Relaxed point defects in Cd5Hg3P16 (P1)

Each is one defect in a periodic cell, named by the atoms that it adds and removes. Nearby atoms may have rearranged, and its site needn't be the most stable one. Unless it was free, the lattice is the bulk crystal's, which may come from another functional.

Hg in place of one P atom (Cd10Hg7P31, charge -3), loosely relaxed in r2SCAN+rVV10:
48
Lattice="1.6561 7.5365 -7.7338 1.651 -7.5457 -7.744 -7.8258 -0.0077 -7.7417" pbc="T T T"
Hg -4.975 2.062 -20.283
P -4.357 -1.957 -20.103
P -3.267 -0.092 -19.744
P -2.282 -0.443 -17.803
Cd -0.052 0.737 -17.417
Cd -5.199 -5.621 -16.553
P -5.066 -1.746 -16.114
P -3.582 -0.14 -16.054
P -5.06 5.756 -16.129
Cd -4.992 1.963 -15.969
P -3.836 -3.533 -15.859
P -3.681 4.086 -15.821
P 0.851 0.102 -15.115
P -3.082 -3.299 -13.807
P -2.938 4.398 -13.773
Cd -2.579 -0.685 -13.629
Cd -0.883 -4.5 -13.426
Cd -0.835 2.882 -13.355
P -0.335 0.381 -13.115
Hg -5.809 1.894 -12.976
P -4.589 -3.731 -12.257
P -5.906 -1.982 -12.282
P -4.513 3.971 -12.297
P -4.648 -0.218 -12.002
P 0.126 -3.913 -11.083
P 0.041 3.584 -10.906
P 0.111 0.207 -10.849
Hg 1.566 -1.88 -10.584
P 1.398 1.922 -10.444
P -3.889 -0.496 -9.974
Cd -3.503 -3.038 -9.929
Cd -3.646 4.577 -9.921
P -1.344 -4.252 -9.484
Cd -1.868 0.883 -9.389
P -1.514 3.436 -9.359
P -5.348 -0.092 -8.376
P -0.608 -4.039 -7.407
P -0.705 3.614 -7.366
P 0.618 -5.85 -7.256
Hg 0.384 1.24 -7.317
P -1.412 -0.511 -7.158
Hg 0.625 5.657 -6.843
Hg 0.722 -1.882 -6.718
Cd -4.604 -0.525 -5.87
P -2.351 0.456 -5.429
P -1.374 0.216 -3.497
P -0.066 1.985 -3.386
Hg -0.077 -1.964 -2.884

Cd in place of one P atom (Cd11Hg6P31, charge -1), relaxed in r2SCAN+rVV10:
48
Lattice="1.6561 7.5365 -7.7338 1.651 -7.5457 -7.744 -7.8258 -0.0077 -7.7417" pbc="T T T"
P -4.308 -2.009 -20.074
Hg -4.6 1.959 -20.119
P -3.167 -0.171 -19.72
P -2.253 -0.472 -17.743
Cd -0.023 0.665 -17.264
Cd -5.295 -5.671 -16.473
P -5.104 -1.741 -16.171
P -5.086 5.777 -16.153
P -3.648 -0.121 -16.081
P -3.907 -3.56 -15.9
Cd -5.167 1.933 -15.945
P -3.777 4.044 -15.857
P 0.882 0.138 -14.843
P -3.096 -3.328 -13.867
P -2.995 4.368 -13.833
Cd -2.72 -0.744 -13.684
Cd -0.876 -4.48 -13.446
Cd -0.807 3.132 -13.41
P -0.555 0.541 -13.222
Hg -5.814 1.874 -12.971
P -5.893 -1.976 -12.282
P -4.485 3.92 -12.283
P -4.534 -3.677 -12.24
P -4.644 -0.216 -11.969
P 0.185 0.188 -11.165
P 0.107 -3.947 -11.057
P 0.069 3.626 -10.957
Hg 1.571 -1.937 -10.653
P 1.413 1.943 -10.593
P -3.874 -0.513 -9.953
Cd -3.507 -3.062 -9.865
Cd -3.662 4.534 -9.9
Cd -1.773 0.806 -9.512
P -1.333 -4.3 -9.423
P -1.5 3.394 -9.439
P -5.35 -0.087 -8.373
P -0.541 -3.955 -7.393
P -0.727 3.692 -7.435
P -1.43 -0.588 -7.216
Cd 0.195 1.354 -7.138
P 0.643 -5.747 -7.001
Hg 0.701 5.649 -6.799
Hg 0.799 -1.696 -6.729
Cd -4.566 -0.578 -5.92
P -2.339 0.458 -5.476
P -1.403 0.188 -3.517
P -0.087 1.94 -3.339
Hg -0.055 -1.93 -2.907

Cd in place of one P atom (Cd11Hg6P31, charge -3), loosely relaxed in r2SCAN+rVV10:
48
Lattice="1.6561 7.5365 -7.7338 1.651 -7.5457 -7.744 -7.8258 -0.0077 -7.7417" pbc="T T T"
Hg -4.98 2.049 -20.248
P -4.338 -1.985 -20.095
P -3.25 -0.118 -19.733
P -2.259 -0.474 -17.798
Cd -0.023 0.703 -17.405
Cd -5.187 -5.657 -16.548
P -5.046 -1.766 -16.117
P -5.036 5.722 -16.118
P -3.557 -0.169 -16.047
Cd -4.95 1.938 -15.924
P -3.832 -3.561 -15.84
P -3.644 4.065 -15.796
P 0.872 0.082 -15.093
P -3.064 -3.319 -13.792
P -2.924 4.368 -13.738
Cd -2.567 -0.698 -13.607
Cd -0.867 -4.53 -13.415
Cd -0.794 2.871 -13.357
P -0.311 0.362 -13.112
Hg -5.867 1.853 -13.094
P -5.884 -1.999 -12.281
P -4.523 3.912 -12.291
P -4.57 -3.751 -12.244
P -4.648 -0.22 -11.992
P 0.147 -3.95 -11.072
P 0.058 3.55 -10.887
P 0.116 0.176 -10.824
Hg 1.583 -1.916 -10.591
P 1.398 1.883 -10.384
P -3.886 -0.524 -9.972
Cd -3.471 -3.057 -9.917
Cd -3.661 4.537 -9.925
P -1.319 -4.285 -9.469
Cd -1.893 0.874 -9.405
P -1.513 3.423 -9.359
P -5.331 -0.12 -8.359
Cd 0.335 1.224 -7.451
P -0.565 -4.047 -7.402
P -0.693 3.585 -7.363
P 0.643 -5.871 -7.235
P -1.432 -0.576 -7.179
Hg 0.644 5.631 -6.836
Hg 0.751 -1.81 -6.72
Cd -4.578 -0.554 -5.849
P -2.314 0.427 -5.43
P -1.35 0.179 -3.494
P -0.037 1.95 -3.388
Hg -0.047 -2.007 -2.879

P in place of one Hg atom (Cd10Hg5P33, charge +1), loosely relaxed in r2SCAN+rVV10:
48
Lattice="1.6561 7.5365 -7.7338 1.651 -7.5457 -7.744 -7.8258 -0.0077 -7.7417" pbc="T T T"
Hg -4.523 1.98 -20.178
P -4.377 -1.977 -20.022
P -3.149 -0.176 -19.666
P -5.33 -2.992 -18.252
P -2.255 -0.497 -17.689
Cd -0.094 0.828 -17.254
Cd -5.311 1.856 -16.412
Cd -5.278 -5.718 -16.324
P -5.137 -1.937 -16.294
P -3.805 -0.19 -16.184
P -5.144 5.687 -16.21
P -3.88 3.93 -15.864
P -3.819 -3.657 -15.765
P 0.805 0.206 -14.868
P -3.134 4.286 -13.831
P -3.085 -3.252 -13.734
Cd -2.801 -0.672 -13.743
Cd -0.86 -4.411 -13.408
Cd -0.969 3.088 -13.355
P -0.646 0.548 -13.248
Hg -6.083 1.86 -12.552
P -5.938 -1.932 -12.395
P -4.573 -3.623 -12.177
P -4.576 3.887 -12.228
P -4.692 -0.179 -11.992
P 0.22 0.054 -11.279
P 0.309 -3.794 -10.962
P 0.002 3.632 -10.992
P 1.328 1.9 -10.881
P -3.945 -0.473 -9.946
Cd -3.59 -3.018 -9.813
Cd -3.601 4.468 -9.817
Cd -1.685 0.658 -9.605
P -1.308 -4.096 -9.41
P -1.439 3.263 -9.385
P -5.416 -0.165 -8.341
P -0.631 3.598 -7.363
P -0.668 -3.927 -7.311
P -0.856 0.168 -7.121
P 0.579 -5.695 -6.992
P 0.578 1.807 -7.014
Hg 0.666 -1.83 -6.855
Hg 0.669 5.756 -6.906
Cd -4.501 -0.679 -5.946
P -2.306 0.551 -5.494
P -1.525 0.177 -3.481
P -0.197 1.86 -3.134
Hg -0.073 -1.95 -3.021

P in place of one Hg atom (Cd10Hg5P33, charge -1), loosely relaxed in r2SCAN+rVV10:
48
Lattice="1.6561 7.5365 -7.7338 1.651 -7.5457 -7.744 -7.8258 -0.0077 -7.7417" pbc="T T T"
P -4.211 -1.886 -20.241
Hg -4.539 1.922 -20.239
P -2.985 -0.138 -19.598
P -2.311 -0.516 -17.568
Cd -0.066 0.607 -17.11
Cd -5.31 -5.779 -16.314
P -5.172 -1.899 -16.293
Cd -5.33 1.786 -16.306
P -5.05 5.658 -16.166
P -3.812 -0.221 -16.009
P -3.912 -3.659 -15.892
P -3.838 3.873 -15.833
P 0.855 -0.049 -14.77
P -5.745 6.672 -14.404
P -3.131 -3.366 -13.852
P -3.059 4.27 -13.817
Cd -2.785 -0.798 -13.715
Cd -0.851 -4.47 -13.449
P -0.665 0.495 -13.287
Cd -0.947 3.027 -13.322
Hg -6.189 1.934 -12.541
P -6.007 -1.96 -12.414
P -4.616 -3.655 -12.261
P -4.578 3.911 -12.28
P -4.752 -0.191 -12.145
P 0.112 0.159 -11.251
P 0.005 -3.947 -10.994
Hg 1.571 -1.919 -10.89
P -0.016 3.599 -10.947
P 1.369 1.908 -10.838
P -3.933 -0.518 -10.145
Cd -3.608 -3.068 -9.918
Cd -3.63 4.471 -9.838
Cd -1.787 0.672 -9.517
P -1.47 -4.303 -9.401
P -1.473 3.243 -9.334
P -5.276 -0.187 -8.462
P -0.595 3.708 -7.369
P -0.723 -4.006 -7.346
P -0.843 0.119 -7.121
P 0.496 -5.8 -7.007
P 0.5 1.843 -7.029
Hg 0.67 -1.909 -6.943
Cd -4.492 -0.665 -5.975
P -2.281 0.481 -5.507
P -1.503 0.162 -3.47
P -0.258 1.925 -3.1
Hg -0.096 -1.973 -2.979

P in place of one Cd atom (Cd9Hg6P33, charge +1), loosely relaxed in r2SCAN+rVV10:
48
Lattice="1.6561 7.5365 -7.7338 1.651 -7.5457 -7.744 -7.8258 -0.0077 -7.7417" pbc="T T T"
P -4.246 -1.907 -20.155
Hg -4.53 1.896 -20.006
P -3.026 -0.163 -19.705
P -2.146 -0.614 -17.706
Cd -0.032 0.694 -17.237
P -5.815 1.642 -16.382
Cd -5.321 -5.73 -16.31
P -5.031 -1.792 -16.298
P -3.654 -0.083 -16.234
P -5.005 5.521 -16.215
P -3.904 -3.614 -15.862
P -3.747 3.786 -15.71
P 0.9 0.171 -14.836
P -3.118 -3.3 -13.824
Cd -2.816 -0.689 -13.761
P -2.971 4.373 -13.767
Cd -0.955 -4.508 -13.333
P -0.604 0.487 -13.267
Cd -0.871 3.061 -13.314
Hg -6.113 1.97 -12.602
P -5.941 -1.933 -12.419
P -4.555 3.937 -12.28
P -4.595 -3.632 -12.225
P -4.736 -0.154 -12.018
P 0.08 0.083 -11.211
P 0.064 -3.951 -10.991
P 0.035 3.598 -10.896
Hg 1.599 -1.97 -10.791
P 1.295 1.842 -10.671
P -3.975 -0.516 -9.982
Cd -3.652 4.395 -9.874
Cd -3.6 -3.086 -9.813
Cd -1.823 0.684 -9.502
P -1.384 -4.264 -9.367
P -1.481 3.271 -9.359
P -5.439 -0.21 -8.37
P -0.623 -3.919 -7.324
P -0.722 3.647 -7.339
P -0.826 0.133 -7.144
P 0.515 1.863 -7.106
Hg 0.788 -1.806 -6.958
Hg 0.782 5.709 -6.965
P 0.614 -5.687 -6.876
Cd -4.424 -0.609 -5.972
P -2.213 0.481 -5.489
P -1.414 0.151 -3.47
P -0.179 1.924 -3.136
Hg -0.02 -1.965 -2.99

P in place of one Cd atom (Cd9Hg6P33, charge -1), loosely relaxed in r2SCAN+rVV10:
48
Lattice="1.6561 7.5365 -7.7338 1.651 -7.5457 -7.744 -7.8258 -0.0077 -7.7417" pbc="T T T"
P -4.238 -1.95 -20.108
Hg -4.435 1.896 -20.081
P -2.982 -0.19 -19.716
P -2.204 -0.518 -17.677
Cd -0.078 0.772 -17.265
Cd -5.207 -5.652 -16.298
P -5.032 -1.74 -16.214
P -3.717 0.037 -16.19
P -5.018 5.671 -16.198
P -3.815 -3.54 -15.887
P -3.924 3.805 -15.855
P 0.945 0.195 -14.962
Cd -2.792 -0.634 -13.858
P -3.043 4.281 -13.896
P -3.041 -3.255 -13.843
P -0.555 0.494 -13.4
Cd -0.892 3.052 -13.394
Cd -0.898 -4.491 -13.338
Hg -6.063 1.949 -12.516
P -5.903 -1.957 -12.363
P -4.49 3.916 -12.277
P -4.508 -3.627 -12.243
P -4.661 -0.184 -12.016
P 0.122 0.128 -11.371
P 0.096 -3.904 -10.986
P 0.047 3.623 -10.954
Hg 1.653 -1.934 -10.708
P 1.344 1.884 -10.739
P -3.884 -0.507 -9.977
Cd -3.578 4.493 -9.892
Cd -3.67 -3.101 -9.783
Cd -1.678 0.659 -9.516
P -1.384 -4.194 -9.39
P -1.452 3.264 -9.398
P 1.243 0.864 -8.841
P -5.332 -0.14 -8.37
P -0.648 3.664 -7.386
P -0.608 -3.901 -7.343
P 0.561 1.871 -7.069
P -0.867 0.168 -7.041
P 0.649 -5.664 -6.943
Hg 0.781 -1.795 -6.862
Hg 0.832 5.779 -6.893
Cd -4.386 -0.682 -5.978
P -2.228 0.5 -5.366
P -1.416 0.183 -3.362
P -0.163 1.949 -3.089
Hg -0.002 -1.945 -2.942

P in place of one Cd atom (Cd9Hg6P33, charge -3), loosely relaxed in r2SCAN+rVV10:
48
Lattice="1.6561 7.5365 -7.7338 1.651 -7.5457 -7.744 -7.8258 -0.0077 -7.7417" pbc="T T T"
P -4.268 -1.902 -20.307
Hg -4.404 1.983 -20.114
P -3.033 -0.175 -19.864
P -2.412 -0.418 -17.715
Cd -0.156 0.644 -17.239
P -5.273 -1.717 -16.299
Cd -5.332 1.934 -16.204
Cd -5.223 -5.754 -16.068
P -4.049 -3.506 -16.037
P -3.823 -0.121 -15.982
P -5.088 5.749 -16.047
P -3.78 3.991 -15.895
P 0.846 0.2 -14.849
P -3.059 -3.518 -14.089
Cd -2.647 -1.02 -13.857
P -3.042 4.282 -13.817
Cd -0.931 3.005 -13.355
P -0.646 0.446 -13.26
P -0.681 -4.649 -12.727
P -5.865 -1.883 -12.562
Hg -6.049 1.901 -12.511
P -4.505 -3.585 -12.398
P -4.556 -0.176 -12.307
P -4.566 3.967 -12.265
P 0.136 0.09 -11.245
P 0.181 3.588 -11.096
P 0.308 -4.212 -10.88
Hg 1.67 -1.988 -10.903
P 1.428 1.821 -10.815
P -4.045 -0.382 -10.085
Cd -3.519 -2.9 -10.014
Cd -3.642 4.577 -9.871
Cd -1.855 0.748 -9.562
P -1.418 3.32 -9.58
P -1.396 -4.319 -9.44
P -5.332 -0.172 -8.156
P -0.749 -3.926 -7.361
P -1.067 3.586 -7.405
P -0.89 0.325 -7.078
P 0.433 2.031 -6.951
Hg 0.452 5.535 -6.962
P 0.522 -5.641 -6.901
Hg 0.562 -1.76 -6.927
Cd -4.324 -0.658 -5.87
P -2.21 0.715 -5.265
P -1.398 0.01 -3.32
Hg 0.302 -2.128 -2.934
P -0.025 1.628 -2.916

P in place of one Cd atom (Cd9Hg6P33, charge -5), loosely relaxed in r2SCAN+rVV10:
48
Lattice="1.6561 7.5365 -7.7338 1.651 -7.5457 -7.744 -7.8258 -0.0077 -7.7417" pbc="T T T"
P -4.307 -1.919 -20.319
Hg -4.378 2.006 -20.17
P -3.024 -0.196 -19.928
P -2.429 -0.414 -17.782
Cd -0.305 0.799 -17.206
P -5.166 -1.868 -16.324
Cd -5.276 1.994 -16.187
P -3.845 -0.145 -16.095
Cd -5.075 -5.713 -15.96
P -3.803 -3.519 -15.887
P -4.961 5.758 -15.928
P -3.671 4 -15.798
P 0.847 0.233 -14.909
P -2.987 -3.303 -13.869
Cd -2.707 -0.775 -13.848
P -3.049 4.178 -13.688
P -0.567 0.476 -13.26
Cd -0.846 3.033 -13.326
P -0.913 -5.362 -12.703
P -5.982 -1.767 -12.655
Hg -6.503 1.809 -12.584
P -4.583 -3.448 -12.382
P -4.685 -0.054 -12.42
P -4.701 3.865 -12.281
P 0.182 0.126 -11.243
P 0.117 -4.336 -11.083
P 0.287 3.663 -11.093
Hg 1.585 -2.11 -10.921
P 1.486 1.855 -10.811
P -4.187 -0.183 -10.164
Cd -3.546 -2.659 -10.035
Cd -3.632 4.589 -9.978
Cd -1.886 0.789 -9.797
P -1.395 3.402 -9.69
P -1.493 -4.222 -9.507
P -5.239 -0.171 -7.905
P -0.991 0.286 -7.456
P -1.047 3.603 -7.533
P -0.753 -3.862 -7.433
P 0.344 1.937 -7.177
Hg 0.535 -1.654 -7.133
Hg 0.477 5.54 -7.068
P 0.503 -5.583 -6.967
Cd -4.048 -0.786 -5.648
P -1.737 0.102 -4.932
Hg 0.434 -2.025 -2.833
P -1.384 -0.07 -2.682
P -0.114 1.67 -2.707

One Hg vacancy (Cd25Hg14P80, charge -2), relaxed in r2SCAN+rVV10:
119
Lattice="-7.8283 -7.5488 -7.7468 11.1329 -0.0015 -7.7361 -1.6586 -15.0776 7.7288" pbc="T T T"
P 3.539 -9.444 -12.499
P 4.782 -7.699 -12.036
P 0.168 -7.387 -11.205
P 0.05 -11.475 -10.999
Hg 1.634 -9.49 -10.853
P 1.416 -13.168 -10.85
P -3.912 -8.038 -9.977
P 5.55 -8.041 -9.991
Cd -1.756 -6.824 -9.49
P -1.415 -11.805 -9.387
P 8.072 -4.275 -9.417
Cd 2.544 -13.257 -8.591
Cd 2.527 -5.681 -8.564
P 2.717 -16.929 -8.494
P 2.708 -9.38 -8.547
P 4.106 -15.254 -8.372
P -5.443 -7.785 -8.416
P 4.086 -7.697 -8.386
P 3.948 -11.138 -8.14
P 3.943 -3.572 -8.125
P -0.662 -19.044 -7.368
P 8.825 -3.933 -7.363
P -0.643 -11.487 -7.348
P -0.801 -14.944 -7.115
P -0.81 -7.373 -7.102
Hg 10.381 -1.827 -7.147
P 0.57 -20.82 -7.001
P 0.583 -13.267 -6.98
P 0.572 -5.696 -6.957
Hg 0.756 -16.944 -6.864
Hg 0.759 -9.353 -6.909
P -4.749 -10.812 -6.11
P 4.721 -10.809 -6.106
P 4.735 -3.277 -6.096
Cd -4.442 -15.795 -5.997
Cd 5.07 -15.806 -5.982
Cd -4.448 -8.235 -6.043
Cd 5.022 -8.232 -5.991
Cd -2.569 -19.58 -5.642
Cd -2.579 -12.014 -5.634
Cd 6.897 -12.019 -5.632
Cd 6.926 -4.46 -5.646
P -2.264 -14.597 -5.506
P 7.21 -7.052 -5.501
P -2.285 -7.019 -5.506
Cd -2.493 -4.391 -5.484
Hg -7.788 -13.135 -4.771
Hg 1.688 -20.673 -4.749
Hg 1.699 -13.156 -4.717
Hg 1.677 -5.553 -4.673
P 1.875 -17.023 -4.609
P 1.877 -9.467 -4.646
P 3.265 -18.704 -4.493
P 3.249 -11.159 -4.503
P -6.237 -11.144 -4.52
P 3.259 -3.604 -4.489
P 1.773 -2.003 -4.36
P -6.363 -15.252 -4.288
P 3.129 -15.255 -4.277
P 3.112 -7.698 -4.274
P -1.48 -14.929 -3.471
P 8.003 -7.383 -3.47
P -1.491 -7.35 -3.479
P -1.617 -19.004 -3.259
P -1.616 -11.467 -3.254
P 7.851 -11.473 -3.254
P -1.509 -3.755 -3.164
P -0.249 -20.7 -3.105
P -0.248 -13.161 -3.091
P -0.279 -5.555 -3.084
Hg 9.41 -9.51 -3
Hg -0.087 -9.446 -3.027
Hg -0.048 -17.033 -2.926
P -5.572 -15.587 -2.253
P 3.925 -15.566 -2.243
P 3.912 -8.05 -2.244
Cd -5.278 -18.174 -2.125
Cd 4.23 -18.148 -2.105
Cd -5.279 -10.615 -2.14
Cd 4.217 -10.629 -2.119
Cd 4.223 -3.076 -2.119
Cd 6.2 -14.463 -1.843
Cd -3.41 -6.824 -1.774
Cd 6.081 -6.828 -1.76
Cd -3.39 -14.393 -1.74
P -3.093 -11.806 -1.654
P 6.385 -11.839 -1.655
P -3.082 -19.334 -1.642
P 1.067 -1.931 -1.103
Cd -8.595 -20.824 -0.889
Cd 0.902 -5.687 -0.867
Cd 0.873 -13.248 -0.822
P 1.063 -9.373 -0.772
P 1.036 -16.867 -0.671
P 2.467 -15.22 -0.629
P 2.45 -7.701 -0.636
P -7.182 -18.701 -0.391
P 2.297 -11.139 -0.396
P 2.309 -3.596 -0.405
P -2.305 -18.994 0.395
P -2.313 -11.484 0.385
P 7.032 -14.96 0.62
P -2.471 -14.945 0.64
P -2.467 -7.398 0.621
P -1.084 -5.716 0.733
P -1.09 -13.262 0.772
Hg -0.9 -9.376 0.853
Hg -0.884 -16.908 1.108
P -6.39 -18.375 1.639
P 3.079 -10.82 1.638
Cd 3.357 -15.784 1.78
P 5.563 -14.605 2.227
P -3.92 -14.569 2.267
Hg 0.034 -13.18 3.054
P 0.23 -9.477 3.103
P 1.601 -11.172 3.236
P 1.416 -15.308 3.472
P -3.023 -15.045 4.227
P -1.937 -13.191 4.626

One Cd vacancy (Cd24Hg15P80, charge -2), relaxed in r2SCAN+rVV10:
119
Lattice="-7.8283 -7.5488 -7.7468 11.1329 -0.0015 -7.7361 -1.6586 -15.0776 7.7288" pbc="T T T"
P 3.546 -9.479 -12.355
P 4.782 -7.704 -12
P 0.179 -7.381 -11.193
P 0.03 -11.481 -11.006
P 1.401 -13.17 -10.858
Hg 1.568 -9.481 -10.725
P 1.428 -5.711 -10.511
P -3.928 -8.042 -9.982
P 5.535 -8.045 -9.944
Cd -1.746 -6.856 -9.495
P -1.432 -11.812 -9.388
P 8.034 -4.25 -9.385
Cd 2.55 -13.21 -8.601
P 2.712 -16.904 -8.503
P 2.741 -9.296 -8.516
P 3.99 -7.508 -8.465
P 4.101 -15.229 -8.377
P -5.389 -7.701 -8.374
P 3.947 -11.097 -8.142
P 3.828 -3.739 -8.098
P -0.64 -11.484 -7.355
P 8.826 -3.945 -7.352
P -0.663 -19.021 -7.343
P 0.705 -5.786 -7.248
P -0.801 -14.94 -7.122
P -0.789 -7.375 -7.119
P 0.585 -13.264 -6.99
P 0.579 -20.771 -6.884
Hg 0.76 -16.927 -6.858
Hg 0.768 -9.345 -6.934
Hg 10.239 -1.839 -6.849
P -4.744 -10.823 -6.11
P 4.744 -10.769 -6.118
Cd 4.956 -8.145 -6.137
P 4.725 -3.265 -6.139
Cd -4.442 -15.79 -6.002
Cd 5.039 -15.804 -5.984
Cd -4.45 -8.239 -5.978
Cd -2.538 -4.482 -5.667
Cd -2.554 -19.563 -5.589
Cd -2.559 -12.013 -5.641
Cd 6.899 -12.007 -5.636
Cd 6.883 -4.48 -5.641
P -2.261 -14.596 -5.509
P -2.261 -7.059 -5.511
P 7.196 -7.065 -5.523
Hg 1.681 -5.587 -4.977
Hg -7.797 -13.129 -4.764
Hg 1.717 -13.142 -4.732
P 1.894 -9.46 -4.662
P 1.894 -1.942 -4.65
P 1.891 -17.033 -4.619
Hg 1.566 -20.677 -4.494
P 3.253 -18.732 -4.502
P -6.212 -11.171 -4.501
P 3.273 -11.147 -4.516
P 3.273 -3.634 -4.509
P 3.132 -15.262 -4.264
P -6.362 -15.245 -4.29
P 3.113 -7.681 -4.291
P -1.464 -14.941 -3.48
P -1.47 -7.358 -3.477
P 7.986 -7.385 -3.487
P -1.607 -11.472 -3.255
P -1.632 -3.92 -3.266
P -1.559 -19.097 -3.223
P 7.864 -11.475 -3.248
P -0.215 -5.583 -3.191
P -0.237 -13.166 -3.104
Hg -0.065 -17.09 -2.966
Hg -0.055 -9.47 -3.046
Hg 9.411 -9.481 -3.008
Hg -0.045 -1.965 -3.026
P -5.573 -15.573 -2.253
P 3.905 -8.035 -2.258
P 3.921 -15.619 -2.23
Cd -5.262 -18.152 -2.126
Cd -5.263 -10.598 -2.114
Cd 4.218 -10.611 -2.129
Cd 4.207 -3.075 -2.134
Cd 4.085 -18.248 -2.038
Cd -3.381 -14.391 -1.767
Cd -3.421 -6.825 -1.786
Cd 6.077 -6.834 -1.763
P -3.092 -19.347 -1.659
Cd 6.083 -14.393 -1.744
P -3.082 -11.811 -1.652
P 6.396 -11.81 -1.639
Cd 0.88 -5.689 -0.922
Cd -8.63 -20.781 -0.787
Cd 0.898 -13.256 -0.845
P 1.067 -9.373 -0.774
P 1.058 -1.829 -0.757
P 1.094 -16.946 -0.747
P 2.459 -15.245 -0.634
P 2.446 -7.689 -0.644
P -7.184 -18.674 -0.409
P 2.307 -11.136 -0.395
P 2.3 -3.594 -0.394
P -2.257 -19.091 0.364
P -2.303 -11.488 0.385
P -2.452 -14.943 0.628
P 7.043 -14.911 0.642
P -2.465 -7.39 0.61
P -1.068 -5.72 0.722
Hg -0.899 -16.961 0.81
P -1.071 -13.262 0.762
Hg -0.9 -9.366 0.842
P -6.402 -18.371 1.63
P 3.087 -10.817 1.643
Cd 3.405 -15.794 1.747
P -3.92 -14.586 2.23
P 5.568 -14.587 2.239
Hg 0.035 -13.147 3.032
P 0.23 -9.468 3.098
P 1.604 -11.158 3.24
P 1.469 -15.247 3.452
P -3.138 -14.925 4.266
P -1.901 -13.165 4.669
